Relaxed surfaces of GeH2K2 (P-1)

Miller indices refer to the conventional cell with roughly a = 4.7 Å, b = 5.3 Å, c = 13.4 Å, alpha = 105.5°, beta = 98.8°, gamma = 93.1°. A slab's termination, or an adsorbate's site, needn't be the most stable one. Unless it was free, the lattice is the bulk crystal's, which may come from another functional.

A (001) slab (2 Ge, 4 H and 4 K atoms), relaxed in r2SCAN:
10
Lattice="4.6679 0 0 -0.292 5.3449 0 0 0 25.1881" pbc="T T F"
K 2.333 2.182 7.767
K -0.117 5.101 10.899
Ge 2.562 2.093 11.384
H 4.102 2.488 11.617
H 2.084 3.576 11.695
H 2.452 5.054 13.493
H 0.726 0.797 13.571
Ge 2.266 1.191 13.804
K -0.015 3.528 14.289
K 2.495 1.102 17.421

A (010) slab (6 Ge, 12 H and 12 K atoms, net moment 1.2 μB), relaxed in r2SCAN with the first 12 atoms held:
30
Lattice="4.6679 0 0 1.9618 13.2204 0 0 0 30.3944" pbc="T T F"
K 1.956 0.395 12.352
K 1.836 4.096 12.911
H 4.419 1.613 13.584
K 3.979 7.764 14.357
H 2.403 1.815 14.657
Ge 3.945 1.71 15.096
Ge 4.222 4.278 15.298
H 1.096 4.172 15.738
K 6.15 11.445 16.037
H 3.749 4.375 16.811
K 1.664 1.892 17.483
K 1.544 5.593 18.042
K 1.993 1.991 8.016
H 4.475 0.25 8.321
K 4.123 6.113 9.204
H 2.672 0.152 9.739
Ge 4.262 0.164 9.907
Ge 4.384 2.74 10.24
H 1.272 2.692 10.646
K 1.801 9.968 10.837
H 3.939 2.735 11.761
H 4.229 3.253 18.633
K 3.661 9.24 19.557
H 2.228 3.296 19.748
Ge 3.784 3.248 20.155
Ge 3.905 5.823 20.487
H 5.495 5.836 20.655
K 6.006 13.095 21.19
H 3.693 5.737 22.074
K 1.507 3.997 22.378

A (012) slab (6 Ge, 12 H and 12 K atoms, net moment 0.5 μB), relaxed in r2SCAN with the first 10 atoms held:
30
Lattice="4.6679 0 0 1.3778 19.1888 0 0 0 24.658" pbc="T T F"
K 1.956 4.3 11.315
H 4.419 5.988 11.704
Ge 4.222 9.156 11.728
K 4.48 0.428 12.055
H 1.096 9.303 12.155
H 2.403 6.733 12.503
K 3.687 15.608 12.603
Ge 3.945 6.879 12.93
H 3.749 10.048 12.954
K 1.544 11.735 13.343
K 1.979 3.158 6.999
H 4.476 1.956 8.134
Ge 4.362 5.099 8.213
H 1.243 5.305 8.608
K 1.499 16.27 8.591
H 2.7 2.649 9.39
K 3.941 12.065 9.375
Ge 4.285 2.811 9.478
H 3.899 5.976 9.456
K 1.798 7.712 9.816
K 1.701 8.324 14.841
H 4.269 10.06 15.202
Ge 3.882 13.225 15.18
K 4.227 3.97 15.283
H 5.468 13.387 15.268
H 2.257 10.73 16.05
K 3.379 18.954 16.067
Ge 3.806 10.936 16.445
H 3.692 14.08 16.524
K 1.52 12.878 17.659

A (01-1) slab (6 Ge, 12 H and 12 K atoms, net moment 1.3 μB), relaxed in r2SCAN with the first 10 atoms held:
30
Lattice="4.6679 0 0 -2.414 12.7971 0 0 0 30.2254" pbc="T T F"
H 2.005 10.807 13.081
K 1.836 0.554 13.46
K 1.774 6.719 13.97
H -0.011 10.562 14.145
Ge 1.531 10.29 14.506
Ge 1.808 12.561 15.72
H -1.318 12.288 16.08
K 3.979 3.334 16.256
K -0.75 9.499 16.765
H 1.335 12.044 17.145
H 2.099 11.789 7.681
K 2.017 0.766 8.149
K 2.029 7.465 8.788
H 0.269 11.137 8.913
Ge 1.858 11.051 9.082
Ge 4.405 0.449 10.474
H 1.294 0.234 10.816
K -0.459 3.991 10.918
K -0.441 10.253 11.417
H 1.551 12.59 11.848
H 1.789 10.261 18.378
K -0.887 12.597 18.808
K 1.545 6.062 19.307
H -0.208 9.82 19.409
Ge 1.348 9.604 19.752
Ge 1.482 11.799 21.143
H -1.598 11.714 21.313
K 3.724 2.589 21.437
K -0.931 9.287 22.076
H 1.241 11.061 22.544
